Relaxed crystal structures

Na2(BH4)(NH2) (Pmma), relaxed in r2SCAN:
{"group": "Pmma", "cell": {"a": 6.531, "b": 4.922, "c": 6.273}, "sites": [["Na", "2a", 0, 0, 0], ["Na", "2f", 0.25, 0.5, 0.3054], ["N", "2e", 0.25, 0, 0.2817], ["B", "2f", 0.25, 0.5, 0.7778], ["H", "4i", 0.1296, 0, 0.3861], ["H", "4j", 0.0988, 0.5, 0.6647], ["H", "4k", 0.25, 0.299, 0.8913]]}

NaBH3 (R-3m), relaxed in r2SCAN:
{"group": "R-3m", "cell": {"a": 4.66, "c": 15.055}, "sites": [["Na", "6c", 0, 0, 0.2429], ["B", "6c", 0, 0, 0.0581], ["H", "18h", 0.1406, -0.1406, 0.0909]]}

NaBH3 (C2/m), relaxed in r2SCAN:
{"group": "C2/m", "cell": {"a": 8.05, "b": 4.734, "c": 5.348, "beta": 110.79}, "sites": [["Na", "4i", 0.2163, 0, 0.229], ["B", "4i", 0.0795, 0, 0.6631], ["H", "4i", 0.2366, 0, 0.6771], ["H", "8j", 0.0645, 0.2071, 0.7949]]}

Na3B2H6(BH4) (Pm), relaxed in r2SCAN:
{"group": "Pm", "cell": {"a": 6.741, "b": 4.689, "c": 5.286, "beta": 99.02}, "sites": [["Na", "1a", 0.2505, 0, 0.444], ["Na", "1a", 0.7994, 0, 0.5741], ["Na", "1b", 0.3482, 0.5, 0.9808], ["B", "1a", 0.1256, 0, 0.9112], ["B", "1a", 0.9405, 0, 0.1137], ["B", "1b", 0.5, 0.5, 0.4945], ["H", "1a", 0.3051, 0, 0.0154], ["H", "1a", 0.7661, 0, 0.9989], ["H", "2c", 0.1097, 0.2096, 0.7671], ["H", "2c", 0.9535, 0.2139, 0.2533], ["H", "2c", 0.5329, 0.2902, 0.3698], ["H", "1b", 0.323, 0.5, 0.5199], ["H", "1b", 0.6094, 0.5, 0.701]]}

Na3B2H6(BH4) (Pm), relaxed in r2SCAN:
{"group": "Pm", "cell": {"a": 5.692, "b": 4.632, "c": 6.876, "beta": 105.94}, "sites": [["Na", "1a", 0, 0, 0], ["Na", "1a", 0.0904, 0, 0.5052], ["Na", "1b", 0.4838, 0.5, 0.0997], ["B", "1a", 0.4302, 0, 0.3106], ["B", "1a", 0.6672, 0, 0.1912], ["B", "1b", 0.065, 0.5, 0.7701], ["H", "1a", 0.5059, 0, 0.4963], ["H", "1a", 0.5947, 0, 0.0032], ["H", "1b", 0.9204, 0.5, 0.8732], ["H", "1b", 0.9546, 0.5, 0.5919], ["H", "2c", 0.1991, 0.2879, 0.8105], ["H", "2c", 0.2904, 0.2117, 0.2679], ["H", "2c", 0.804, 0.2113, 0.2348]]}

NaBH3 (C2/c), relaxed in r2SCAN:
{"group": "C2/c", "cell": {"a": 7.064, "b": 7.534, "c": 9.278, "beta": 129.99}, "sites": [["Na", "4e", 0, 0.8265, 0.25], ["Na", "4e", 0, 0.3397, 0.25], ["B", "8f", 0.108, 0.0815, 0.0772], ["H", "8f", 0.2053, 0.0616, 0.2445], ["H", "8f", 0.281, 0.0871, 0.0755], ["H", "8f", 0.0207, 0.2336, 0.0326]]}

NaBH3 (P63mc), relaxed in r2SCAN:
{"group": "P6_3mc", "cell": {"a": 4.489, "c": 11.318}, "sites": [["Na", "2b", "1/3", "2/3", 0.883], ["Na", "2a", 0, 0, 0.1495], ["B", "2b", "1/3", "2/3", 0.2703], ["B", "2b", "1/3", "2/3", 0.1142], ["H", "6c", 0.1881, 0.8119, 0.3155], ["H", "6c", 0.4793, 0.5207, 0.0713]]}

NaBH3 (C2/m), relaxed in PBE0:
{"group": "C2/m", "cell": {"a": 8.094, "b": 4.769, "c": 5.375, "beta": 110.84}, "sites": [["Na", "4i", 0.2161, 0, 0.2287], ["B", "4i", 0.0793, 0, 0.6621], ["H", "4i", 0.2354, 0, 0.6754], ["H", "8j", 0.0647, 0.206, 0.7933]]}

Na2(BH4)Cl (P-4m2), relaxed in r2SCAN:
{"group": "P-4m2", "cell": {"a": 4.143, "c": 5.731}, "sites": [["B", "1a", 0, 0, 0], ["Na", "1b", 0.5, 0.5, 0], ["Cl", "1c", 0.5, 0.5, 0.5], ["Na", "1d", 0, 0, 0.5], ["H", "4j", 0.2391, 0, 0.1225]]}
